Relaxed structures from a DFT study of a free-standing (0001) film of 3 cation layers cut from wurtzite (P63mc) ZnO; 2×2 cell, with 2 × (OH⁻ added on the positive face and H⁺ added on the negative face) per 36 Å² cell

They can include metastable forms, forms that only their symmetry keeps from distorting, and reference structures, such as a clean host or a free molecule. Many lattices were held, and may come from another functional. Learned potentials proposed many of the starting structures, and made any amorphous part.

A film (4 H, 14 O and 12 Zn atoms), relaxed in r2SCAN+rVV10:
30
Lattice="6.4613 0 0 3.2307 5.5957 0 0 0 23" pbc="T T F"
H 6.424 1.998 7.001
H 8.049 4.637 6.981
O 4.833 4.687 7.893
O 8.063 4.687 7.943
O 3.197 1.941 7.988
O 6.447 1.929 7.962
Zn 1.7 0.886 8.495
Zn 4.732 1.011 8.557
Zn 3.332 3.747 8.584
Zn 6.343 3.864 8.664
O 1.604 0.908 10.489
O 4.855 0.906 10.493
O 3.228 3.816 10.582
O 6.472 3.797 10.596
Zn 3.215 1.899 11.018
Zn 6.471 1.877 11.057
Zn 4.836 4.703 11.32
Zn 8.092 4.694 11.331
O 3.23 1.871 12.955
O 6.459 1.864 12.981
O 4.852 4.72 13.334
O 8.077 4.722 13.338
Zn 1.621 1.046 13.668
Zn 4.837 1.047 13.67
Zn 3.235 3.597 13.933
Zn 6.463 3.596 13.941
O 1.618 2.612 15.065
O 4.837 2.612 15.068
H 1.616 2.48 16.017
H 4.824 2.481 16.019

A film (4 H, 14 O and 12 Zn atoms), relaxed in r2SCAN+rVV10:
30
Lattice="6.4613 0 0 3.2307 5.5957 0 0 0 22.8" pbc="T T F"
H 6.321 1.837 6.989
H 8.143 4.696 6.984
O 3.245 1.854 7.893
O 6.417 1.855 7.949
O 8.084 4.654 7.945
O 4.772 4.662 7.981
Zn 1.716 0.893 8.472
Zn 6.352 3.803 8.533
Zn 3.298 3.62 8.597
Zn 4.707 0.956 8.675
O 1.637 0.992 10.464
O 6.499 3.773 10.47
O 4.838 0.868 10.608
O 3.202 3.665 10.597
Zn 4.828 4.702 11.016
Zn 6.475 1.894 11.061
Zn 3.22 1.814 11.312
Zn 8.088 4.598 11.318
O 4.814 4.817 12.941
O 6.429 2.023 12.97
O 3.263 1.764 13.345
O 8.107 4.566 13.343
Zn 6.314 3.812 13.748
Zn 5.031 0.911 13.827
Zn 1.473 0.999 13.752
Zn 3.417 3.709 13.811
O 6.542 0.744 15.195
O 4.921 3.564 15.191
H 0.222 0.017 15.811
H 5.06 2.845 15.816
